Relaxed structures: Cs2PoCl2Br4

Films of Cs2PoCl2Br4 with (101) faces were cut to different thicknesses. Each has the bulk's composition, and bare surfaces. Indices refer to the conventional cell of the ordered crystal (I4/mmm). On the cubic axes of the simpler crystal in which Cl and Br aren't told apart, (101) is of the type {111}. The in-plane lattice was held at the bulk's, and all atoms relaxed.

Cs2PoCl2Br4 (I4/mmm), relaxed in PBEsol:
{"group": "I4/mmm", "cell": {"a": 7.662, "c": 10.84}, "sites": [["Br", "8h", 0.2453, 0.2453, 0.5], ["Cl", "4e", 0, 0, 0.2407], ["Cs", "4d", 0, 0.5, 0.25], ["Po", "2a", 0, 0, 0]]}

Cs2PoCl2Br4 (I4/mmm), relaxed in r2SCAN:
{"group": "I4/mmm", "cell": {"a": 7.787, "c": 10.994}, "sites": [["Br", "8h", 0.2482, 0.2482, 0.5], ["Cl", "4e", 0, 0, 0.2381], ["Cs", "4d", 0, 0.5, 0.25], ["Po", "2a", 0, 0, 0]]}

The (101) surface of Cs2PoCl2Br4 (I4/mmm), 6.3 Å film, relaxed in HSE06:
9
Lattice="7.8972 0 0 -3.9486 6.8513 0 0 0 16.1877" pbc="T T F"
Br 1.992 3.367 6.463
Br 5.905 3.367 6.463
Cl 3.949 0.08 6.701
Cs 3.949 6.817 6.762
Po 3.949 2.288 8.094
Cs 0 4.61 9.426
Cl 3.949 4.495 9.487
Br 1.992 1.209 9.724
Br 5.905 1.209 9.724

The (101) surface of Cs2PoCl2Br4 (I4/mmm), 6.3 Å film, relaxed in PBEsol:
9
Lattice="7.6623 0 0 -3.8312 6.6375 0 0 0 16.1877" pbc="T T F"
Br -1.875 3.305 6.473
Br 1.875 3.305 6.473
Cl 3.831 0.016 6.685
Cs 3.831 6.606 6.774
Po 3.831 2.216 8.094
Cs 0 4.464 9.414
Cl 3.831 4.417 9.502
Br 1.875 1.128 9.715
Br 5.787 1.128 9.715

The (101) surface of Cs2PoCl2Br4 (I4/mmm), 6.3 Å film, relaxed in r2SCAN:
9
Lattice="7.7857 0 0 -3.8929 6.7373 0 0 0 16.1877" pbc="T T F"
Br -1.929 3.338 6.461
Br 1.929 3.338 6.461
Cl 3.893 0.037 6.688
Cs 3.893 6.707 6.727
Po 3.893 2.25 8.094
Cs 0 4.529 9.461
Cl 3.893 4.463 9.499
Br 1.929 1.161 9.727
Br 5.857 1.161 9.727

The (101) surface of Cs2PoCl2Br4 (I4/mmm), 12.5 Å film, relaxed in HSE06:
18
Lattice="7.8972 0 0 -3.9486 6.8513 0 0 0 22.4448" pbc="T T F"
Br 1.981 3.358 6.362
Br 5.916 3.358 6.362
Cl 3.949 0.045 6.605
Cs 3.949 6.779 6.688
Po 3.949 2.268 7.945
Cl 3.949 4.437 9.418
Br 2.005 1.209 9.622
Br 5.893 1.209 9.622
Cs 0 4.567 9.605
Cs 3.949 2.296 12.84
Br -1.944 5.654 12.822
Br 1.944 5.654 12.822
Cl 0 2.426 13.027
Po 0 4.595 14.5
Cs 0 0.084 15.757
Cl 0 6.818 15.84
Br -1.967 3.505 16.082
Br 1.967 3.505 16.082

The (101) surface of Cs2PoCl2Br4 (I4/mmm), 12.5 Å film, relaxed in PBEsol:
18
Lattice="7.6623 0 0 -3.8312 6.6375 0 0 0 22.4448" pbc="T T F"
Br -1.86 3.299 6.474
Br 1.86 3.299 6.474
Cl 0 6.609 6.696
Cs 3.831 6.57 6.804
Po 3.831 2.193 8.044
Cl 3.831 4.348 9.542
Br 1.894 1.126 9.716
Br 5.769 1.126 9.716
Cs 0 4.421 9.656
Br -1.937 5.523 12.729
Br 1.937 5.523 12.729
Cs 3.831 2.228 12.789
Cl 0 2.301 12.903
Po 0 4.456 14.401
Cs 0 0.079 15.641
Cl 3.831 0.04 15.749
Br 1.971 3.35 15.97
Br 5.692 3.35 15.97

The (101) surface of Cs2PoCl2Br4 (I4/mmm), 12.5 Å film, relaxed in r2SCAN:
18
Lattice="7.7857 0 0 -3.8929 6.7373 0 0 0 22.4448" pbc="T T F"
Br -1.917 3.342 6.413
Br 1.917 3.342 6.413
Cl 3.893 0.008 6.635
Cs 3.893 6.679 6.708
Po 3.893 2.233 7.996
Cl 3.893 4.397 9.498
Cs 0 4.489 9.633
Br 1.944 1.156 9.67
Br 5.842 1.156 9.67
Cs 3.893 2.259 12.812
Br -1.949 5.592 12.774
Br 1.949 5.592 12.774
Cl 0 2.352 12.947
Po 0 4.516 14.449
Cs 0 0.07 15.737
Cl 3.893 0.003 15.809
Br 1.975 3.407 16.032
Br 5.81 3.407 16.032

The (101) surface of Cs2PoCl2Br4 (I4/mmm), 18.8 Å film, relaxed in HSE06:
27
Lattice="7.8972 0 0 -3.9486 6.8513 0 0 0 28.7018" pbc="T T F"
Br 1.978 3.375 6.287
Br 5.919 3.375 6.287
Cl 3.949 0.063 6.511
Cs 3.949 6.785 6.611
Po 3.949 2.282 7.861
Cl 3.949 4.435 9.352
Br 2.008 1.203 9.533
Br 5.89 1.203 9.533
Cs 0 4.571 9.523
Cs 3.949 2.293 12.749
Br -1.954 5.694 12.75
Br 1.954 5.694 12.75
Cl 0 2.44 12.861
Po 0 4.575 14.351
Cl 0 6.71 15.841
Cs 0 0.007 15.953
Br -1.954 3.457 15.952
Br 1.954 3.457 15.952
Br 1.941 1.097 19.169
Br 5.956 1.097 19.169
Cs 0 4.579 19.179
Cl 3.949 4.715 19.35
Po 0 0.018 20.841
Cs 3.949 2.365 22.091
Cl 0 2.236 22.191
Br -1.978 5.776 22.415
Br 1.978 5.776 22.415

The (101) surface of Cs2PoCl2Br4 (I4/mmm), 18.8 Å film, relaxed in PBEsol:
27
Lattice="7.6623 0 0 -3.8312 6.6375 0 0 0 28.7018" pbc="T T F"
Br -1.859 3.322 6.479
Br 1.859 3.322 6.479
Cl 0 6.637 6.669
Cs 3.831 6.585 6.802
Po 3.831 2.205 8.038
Cl 3.831 4.348 9.553
Br 1.895 1.121 9.704
Br 5.767 1.121 9.704
Cs 0 4.429 9.66
Cs 3.831 2.225 12.785
Cl 0 2.3 12.845
Br -1.951 5.559 12.755
Br 1.951 5.559 12.755
Po 0 4.433 14.351
Cs 0 0.003 15.917
Br 1.951 3.306 15.947
Br 5.711 3.306 15.947
Cl 0 6.565 15.857
Br 1.936 1.107 18.998
Br 5.726 1.107 18.998
Cs 0 4.436 19.041
Cl 3.831 4.517 19.149
Po 0 0.023 20.664
Cs 3.831 2.28 21.9
Cl 0 2.229 22.033
Br -1.859 5.543 22.223
Br 1.859 5.543 22.223

The (101) surface of Cs2PoCl2Br4 (I4/mmm), 18.8 Å film, relaxed in r2SCAN:
27
Lattice="7.7857 0 0 -3.8929 6.7373 0 0 0 28.7018" pbc="T T F"
Br -1.916 3.357 6.378
Br 1.916 3.357 6.378
Cl 3.893 0.022 6.584
Cs 3.893 6.687 6.668
Po 3.893 2.241 7.954
Cl 3.893 4.398 9.466
Br 1.944 1.157 9.623
Br 5.842 1.157 9.623
Cs 0 4.498 9.594
Br -1.961 5.627 12.747
Br 1.961 5.627 12.747
Cs 3.893 2.258 12.768
Cl 0 2.356 12.848
Po 0 4.499 14.351
Cs 0 0.004 15.933
Cl 0 6.642 15.854
Br 1.961 3.372 15.955
Br 5.825 3.372 15.955
Br 1.949 1.104 19.079
Br 5.837 1.104 19.079
Cs 0 4.5 19.107
Cl 3.893 4.6 19.236
Po 0 0.02 20.748
Cs 3.893 2.311 22.034
Cl 0 2.239 22.117
Br -1.916 5.641 22.324
Br 1.916 5.641 22.324
